Relaxed structures: Fm-3m ScS(100) on P42/n Nb3Si(100)

4 cells of ScS(100) on 1 of Nb3Si(100), with [001] along [001]; the film is strained by −0.2% and −1.9% in the plane and +0.5% along its normal. The learned potential PET-MAD placed the film on the substrate, for up to three pairs of terminations. DFT then relaxed up to 6 Å on each side of the interface, with the rest of the substrate held and the rest of the film rigid, and the same atoms of each slab alone.

The interface (36 Nb, 20 S, 20 Sc and 12 Si atoms), relaxed in r2SCAN+rVV10:
88
Lattice="5.1921 0 0 0 10.2065 0 0 0 40.32" pbc="T T F"
Nb 1.406 5.128 6.681
Si 4.009 5.225 6.941
Nb 2.695 2.365 7.397
Nb 0.075 7.729 7.41
Si 3.835 9.987 7.769
Nb 0.135 3.151 7.992
Nb 2.665 7.219 8.164
Nb 1.268 10.125 8.509
Nb 2.738 4.259 9.189
Nb 0.104 5.968 9.266
Si 1.486 2.072 9.845
Nb 4.041 1.455 9.882
Si 1.337 8.114 10.233
Nb 3.932 8.748 10.173
Nb 0.164 4.066 10.959
Nb 2.727 6.013 11.091
Nb 1.187 0.131 11.531
Nb 2.671 2.922 12.018
Si 3.74 0.287 12.176
Nb 0.075 7.043 12.259
Nb 2.521 8.266 13
Si 4.048 4.817 13.083
Nb 5.117 2.181 13.241
Nb 1.42 4.937 13.691
Nb 5.02 9.342 14.192
Nb 2.424 0.99 14.317
Si 1.144 7.202 14.895
Nb 3.773 6.593 15.015
Nb 3.773 3.614 15.347
Si 1.144 3.005 15.468
Nb 2.418 9.22 16.036
Nb 5.022 0.861 16.212
Nb 1.455 5.258 16.671
Nb 5.147 8.059 17.115
Si 4.096 5.428 17.282
Nb 2.519 1.917 17.365
Nb 0.102 3.158 18.083
Si 3.7 9.874 18.168
Nb 2.697 7.341 18.311
Nb 1.167 10.077 18.884
Nb 2.77 4.24 19.22
Nb 0.233 6.215 19.416
Nb 4.032 1.463 19.924
Si 1.491 2.105 20.111
Nb 4.122 8.809 20.485
Si 1.521 8.231 20.617
Nb 5.184 4.028 20.871
Nb 2.928 6.157 20.981
Sc 0.164 1.134 22.47
Sc 2.677 3.508 22.53
Sc 0.158 6.282 22.854
Sc 2.583 8.678 23.244
S 5.153 8.844 23.174
S 2.695 1.068 23.284
S 0.105 3.629 23.344
S 2.706 6.076 23.436
S 0.067 6.227 25.824
Sc 0.023 8.775 25.816
S 0.064 1.113 25.852
Sc 2.666 1.095 25.853
Sc 0.077 3.674 25.879
S 2.671 3.651 25.885
Sc 2.662 6.219 25.915
S 2.627 8.766 25.869
Sc 0.066 1.108 28.492
S 2.662 1.108 28.492
S 0.066 3.659 28.492
Sc 2.662 3.659 28.492
Sc 0.066 6.211 28.492
S 2.662 6.211 28.492
S 0.066 8.763 28.492
Sc 2.662 8.763 28.492
S 0.064 1.102 31.038
S 2.66 3.654 31.038
S 0.064 6.205 31.038
S 2.66 8.757 31.038
Sc 2.661 1.102 31.128
Sc 0.065 3.654 31.128
Sc 2.661 6.206 31.128
Sc 0.065 8.757 31.128
Sc 0.063 1.104 33.503
Sc 2.659 3.656 33.503
Sc 0.063 6.208 33.503
Sc 2.659 8.759 33.503
S 2.659 1.104 33.828
S 0.063 3.655 33.828
S 2.659 6.207 33.828
S 0.063 8.759 33.828

The slab of P42/n Nb3Si(100) alone (36 Nb and 12 Si atoms), relaxed in r2SCAN+rVV10:
48
Lattice="5.1921 0 0 0 10.2065 0 0 0 28" pbc="T T F"
Nb 1.406 5.128 6.862
Si 4.009 5.225 7.122
Nb 2.695 2.365 7.578
Nb 0.075 7.729 7.591
Si 3.835 9.987 7.95
Nb 0.135 3.151 8.173
Nb 2.665 7.219 8.345
Nb 1.268 10.125 8.69
Nb 2.738 4.259 9.37
Nb 0.104 5.968 9.447
Si 1.486 2.072 10.026
Nb 4.041 1.455 10.063
Si 1.337 8.114 10.414
Nb 3.932 8.748 10.354
Nb 0.164 4.066 11.139
Nb 2.727 6.013 11.271
Nb 1.187 0.131 11.712
Nb 2.671 2.922 12.199
Si 3.74 0.287 12.357
Nb 0.075 7.043 12.44
Nb 2.521 8.266 13.181
Si 4.048 4.817 13.264
Nb 5.117 2.181 13.422
Nb 1.42 4.937 13.872
Nb 5.02 9.342 14.373
Nb 2.424 0.99 14.498
Si 1.144 7.202 15.075
Nb 3.773 6.593 15.196
Nb 3.773 3.614 15.528
Si 1.144 3.005 15.649
Nb 2.412 9.232 16.232
Nb 5.017 0.865 16.4
Nb 1.414 5.27 16.859
Nb 5.119 8.05 17.31
Nb 2.518 1.921 17.535
Si 4.032 5.397 17.457
Nb 0.076 3.162 18.286
Si 3.7 9.895 18.386
Nb 2.65 7.317 18.518
Nb 1.145 10.05 19.05
Nb 2.737 4.293 19.486
Nb 0.186 6.068 19.603
Nb 4.128 1.55 20.078
Si 1.554 2.073 20.234
Nb 3.79 8.662 20.612
Si 1.222 8.182 20.856
Nb 0.158 4.052 21.066
Nb 2.957 6.247 21.133

The strained slab of Fm-3m ScS(100) alone (20 S and 20 Sc atoms), relaxed in r2SCAN+rVV10:
40
Lattice="5.1921 0 0 0 10.2065 0 0 0 24" pbc="T T F"
S 2.74 1.143 6.612
S 0.143 3.695 6.612
S 2.739 6.246 6.612
S 0.143 8.798 6.611
Sc 0.143 1.143 6.973
Sc 2.739 3.695 6.973
Sc 0.143 6.247 6.973
Sc 2.739 8.798 6.973
Sc 2.74 1.144 9.313
Sc 0.144 3.695 9.313
Sc 2.74 6.246 9.313
Sc 0.144 8.798 9.313
S 0.144 1.143 9.455
S 2.74 3.695 9.455
S 0.144 6.247 9.455
S 2.74 8.798 9.454
Sc 0.145 1.147 12.005
S 2.741 1.147 12.005
S 0.145 3.698 12.005
Sc 2.741 3.698 12.005
Sc 0.145 6.25 12.005
S 2.741 6.25 12.005
S 0.145 8.802 12.005
Sc 2.741 8.802 12.005
S 0.143 1.141 14.551
Sc 2.74 1.141 14.641
Sc 0.144 3.693 14.641
S 2.739 3.693 14.551
S 0.143 6.244 14.551
Sc 2.74 6.245 14.641
Sc 0.144 8.796 14.641
S 2.739 8.796 14.551
Sc 0.142 1.143 17.016
Sc 2.738 3.695 17.016
Sc 0.142 6.246 17.016
Sc 2.738 8.798 17.016
S 2.738 1.143 17.341
S 0.142 3.694 17.341
S 2.738 6.246 17.341
S 0.142 8.798 17.341

The interface (36 Nb, 20 S, 20 Sc and 12 Si atoms), relaxed in r2SCAN+rVV10:
88
Lattice="5.1921 0 0 0 10.2065 0 0 0 40.32" pbc="T T F"
Nb 4.987 9.158 6.757
Nb 2.504 1.026 6.855
Si 1.371 7.131 7.106
Nb 4.007 6.682 7.304
Si 1.055 3.021 7.63
Nb 3.668 3.577 7.787
Nb 2.449 9.243 8.325
Nb 5.059 0.808 8.447
Nb 1.421 5.234 8.852
Nb 5.147 7.991 9.403
Si 4.058 5.416 9.524
Nb 2.522 1.947 9.621
Nb 0.066 3.165 10.349
Si 3.766 9.918 10.462
Nb 2.664 7.284 10.585
Nb 1.199 10.045 11.062
Nb 2.762 4.248 11.519
Nb 0.172 6.093 11.665
Si 1.452 2.099 12.243
Nb 4.016 1.49 12.364
Nb 4.016 8.717 12.696
Si 1.452 8.108 12.816
Nb 0.172 4.114 13.394
Nb 2.768 5.968 13.519
Nb 1.176 0.166 14.019
Nb 2.671 2.922 14.47
Si 3.74 0.287 14.628
Nb 0.075 7.043 14.711
Si 4.048 4.817 15.534
Nb 2.521 8.266 15.452
Nb 5.117 2.181 15.693
Nb 1.413 4.924 16.164
Nb 5.008 9.316 16.622
Nb 2.4 1.028 16.754
Si 1.161 7.184 17.355
Nb 3.77 6.553 17.495
Nb 3.755 3.644 17.828
Si 1.127 3.022 17.937
Nb 2.374 9.305 18.431
Nb 5.001 0.89 18.622
Nb 1.346 5.261 19.177
Nb 5.046 8.085 19.436
Nb 2.552 2.025 19.824
Si 3.973 5.399 19.872
Nb 0.1 3.164 20.504
Nb 2.516 7.442 20.534
Si 3.64 9.885 20.638
Nb 1.059 10.189 21.076
Sc 2.572 4.203 22.098
Sc 5.171 6.612 22.141
S 2.219 1.556 23.005
S 5.109 4.107 22.98
S 2.557 6.631 23.01
Sc 4.771 1.547 23.142
S 0.053 9.131 23.258
Sc 2.665 9.157 23.257
Sc 2.402 1.565 25.632
Sc 5.054 4.111 25.625
S 5.007 1.581 25.722
S 2.451 4.122 25.672
Sc 2.492 6.676 25.686
S 5.088 6.668 25.702
Sc 5.124 9.237 25.75
S 2.518 9.222 25.788
S 2.471 1.564 28.329
Sc 5.067 1.564 28.329
Sc 2.471 4.116 28.329
S 5.067 4.116 28.329
S 2.471 6.667 28.329
Sc 5.067 6.667 28.329
Sc 2.471 9.219 28.329
S 5.067 9.219 28.329
S 5.065 1.558 30.875
S 2.469 4.11 30.875
S 5.065 6.662 30.875
S 2.469 9.213 30.875
Sc 2.47 1.559 30.965
Sc 5.066 4.11 30.965
Sc 2.47 6.662 30.965
Sc 5.066 9.213 30.965
Sc 5.064 1.561 33.34
Sc 2.468 4.112 33.34
Sc 5.064 6.664 33.34
Sc 2.468 9.216 33.34
S 2.468 1.56 33.665
S 5.064 4.112 33.665
S 2.468 6.663 33.665
S 5.064 9.215 33.665

The slab of P42/n Nb3Si(100) alone (36 Nb and 12 Si atoms), relaxed in r2SCAN+rVV10:
48
Lattice="5.1921 0 0 0 10.2065 0 0 0 28" pbc="T T F"
Nb 4.987 9.158 6.862
Nb 2.504 1.026 6.96
Si 1.371 7.131 7.212
Nb 4.007 6.682 7.41
Si 1.055 3.021 7.736
Nb 3.668 3.577 7.892
Nb 2.449 9.243 8.43
Nb 5.059 0.808 8.553
Nb 1.421 5.234 8.958
Nb 5.147 7.991 9.508
Si 4.058 5.416 9.629
Nb 2.522 1.947 9.726
Nb 0.066 3.165 10.454
Si 3.766 9.918 10.567
Nb 2.664 7.284 10.691
Nb 1.199 10.045 11.167
Nb 2.762 4.248 11.624
Nb 0.172 6.093 11.771
Si 1.452 2.099 12.348
Nb 4.016 1.49 12.469
Nb 4.016 8.717 12.801
Si 1.452 8.108 12.922
Nb 0.172 4.114 13.499
Nb 2.768 5.968 13.624
Nb 1.176 0.166 14.125
Nb 2.671 2.922 14.575
Si 3.74 0.287 14.733
Nb 0.075 7.043 14.816
Si 4.048 4.817 15.64
Nb 2.521 8.266 15.557
Nb 5.117 2.181 15.798
Nb 1.409 4.984 16.279
Nb 5.04 9.302 16.725
Nb 2.414 1.024 16.844
Nb 3.839 6.566 17.618
Si 1.258 7.198 17.612
Nb 3.741 3.657 17.934
Si 1.112 3.043 17.974
Nb 2.485 9.374 18.545
Nb 5.037 0.855 18.662
Nb 1.361 5.173 19.339
Nb 5.084 8.098 19.65
Nb 2.448 1.973 19.86
Si 3.998 5.392 20.042
Nb 5.092 2.839 20.401
Nb 2.513 7.583 20.358
Si 3.735 10.052 20.919
Nb 1.156 10.16 21.13

The interface (36 Nb, 20 S, 20 Sc and 12 Si atoms), relaxed in r2SCAN+rVV10:
88
Lattice="5.1921 0 0 0 10.2065 0 0 0 40.32" pbc="T T F"
Nb 2.748 2.009 6.574
Si 3.833 9.774 6.918
Nb 0.084 3.524 7.095
Nb 2.812 7.163 7.401
Nb 1.284 9.966 7.621
Nb 2.775 4.218 8.171
Nb 0.111 6.196 8.238
Si 1.378 2.075 8.808
Nb 3.96 1.449 8.88
Nb 3.993 8.712 9.323
Si 1.442 8.094 9.418
Nb 0.163 4.125 9.989
Nb 2.756 5.949 10.119
Nb 1.213 0.168 10.567
Nb 2.66 2.913 11.058
Si 3.758 0.296 11.219
Nb 0.076 7.037 11.331
Nb 2.521 8.266 12.048
Si 4.048 4.817 12.13
Nb 5.117 2.181 12.289
Nb 1.42 4.937 12.739
Nb 5.02 9.342 13.239
Nb 2.424 0.99 13.364
Si 1.144 7.202 13.942
Nb 3.773 6.593 14.063
Nb 3.773 3.614 14.395
Si 1.144 3.005 14.515
Nb 2.424 9.217 15.093
Nb 5.02 0.865 15.218
Nb 1.42 5.269 15.718
Nb 5.134 7.998 16.171
Nb 2.517 1.904 16.378
Si 4.069 5.426 16.351
Nb 0.086 3.217 17.103
Si 3.743 9.844 17.201
Nb 2.649 7.263 17.415
Nb 1.199 9.991 17.853
Nb 2.748 4.262 18.317
Nb 0.148 5.999 18.632
Nb 4.037 1.517 18.9
Si 1.414 2.138 18.986
Nb 3.971 8.645 19.464
Si 1.405 8.044 19.669
Nb 2.95 5.972 20.324
Nb 0.182 3.997 20.565
Nb 1.173 0.232 20.72
Nb 2.838 2.854 21.019
Si 3.775 0.395 21.069
Sc 0.324 7.073 21.948
S 3.018 7.122 23.01
Sc 0.304 2.03 23.105
S 0.454 4.662 23.175
S 0.571 9.546 23.245
Sc 3.085 4.657 23.328
S 2.927 2.113 23.437
Sc 3.116 9.646 23.379
S 0.414 2.044 25.826
Sc 0.433 4.613 25.776
Sc 3.039 7.142 25.768
Sc 0.475 9.679 25.813
Sc 3.01 2.057 25.894
S 3.026 4.608 25.896
S 0.447 7.143 25.86
S 3.065 9.694 25.92
Sc 0.433 2.043 28.48
S 3.029 2.043 28.48
S 0.433 4.594 28.48
Sc 3.029 4.594 28.48
Sc 0.433 7.146 28.48
S 3.029 7.146 28.48
S 0.433 9.697 28.48
Sc 3.029 9.697 28.48
S 0.431 2.037 31.026
S 3.027 4.589 31.026
S 0.431 7.14 31.026
S 3.027 9.692 31.026
Sc 3.029 2.037 31.116
Sc 0.432 4.589 31.116
Sc 3.029 7.14 31.116
Sc 0.432 9.692 31.116
Sc 0.43 2.039 33.491
Sc 3.026 4.591 33.491
Sc 0.43 7.143 33.491
Sc 3.026 9.694 33.491
S 3.026 2.039 33.816
S 0.43 4.59 33.816
S 3.026 7.142 33.816
S 0.43 9.694 33.816

The slab of P42/n Nb3Si(100) alone (36 Nb and 12 Si atoms), relaxed in r2SCAN+rVV10:
48
Lattice="5.1921 0 0 0 10.2065 0 0 0 28" pbc="T T F"
Nb 2.748 2.009 6.558
Si 3.833 9.774 6.902
Nb 0.084 3.524 7.078
Nb 2.812 7.163 7.385
Nb 1.284 9.966 7.605
Nb 2.775 4.218 8.155
Nb 0.111 6.196 8.222
Si 1.378 2.075 8.792
Nb 3.96 1.449 8.863
Nb 3.993 8.712 9.306
Si 1.442 8.094 9.402
Nb 0.163 4.125 9.973
Nb 2.756 5.949 10.103
Nb 1.213 0.168 10.551
Nb 2.66 2.913 11.042
Si 3.758 0.296 11.203
Nb 0.076 7.037 11.315
Nb 2.521 8.266 12.032
Si 4.048 4.817 12.114
Nb 5.117 2.181 12.273
Nb 1.42 4.937 12.723
Nb 5.02 9.342 13.223
Nb 2.424 0.99 13.348
Si 1.144 7.202 13.926
Nb 3.773 6.593 14.047
Nb 3.773 3.614 14.378
Si 1.144 3.005 14.499
Nb 2.424 9.217 15.077
Nb 5.02 0.865 15.202
Nb 1.42 5.269 15.702
Nb 5.127 8.002 16.157
Si 4.05 5.429 16.31
Nb 2.534 1.901 16.364
Nb 0.089 3.179 17.076
Si 3.738 9.841 17.223
Nb 2.647 7.311 17.439
Nb 1.194 10.012 17.873
Nb 2.773 4.262 18.28
Nb 0.162 6.063 18.487
Si 1.492 2.121 18.941
Nb 4.07 1.454 19.015
Nb 3.85 8.761 19.617
Si 1.293 8.106 19.765
Nb 0.05 3.958 20.077
Nb 2.966 6.042 20.088
Nb 1.264 0.337 20.723
Nb 2.908 2.961 20.951
Si 3.819 0.48 21.438
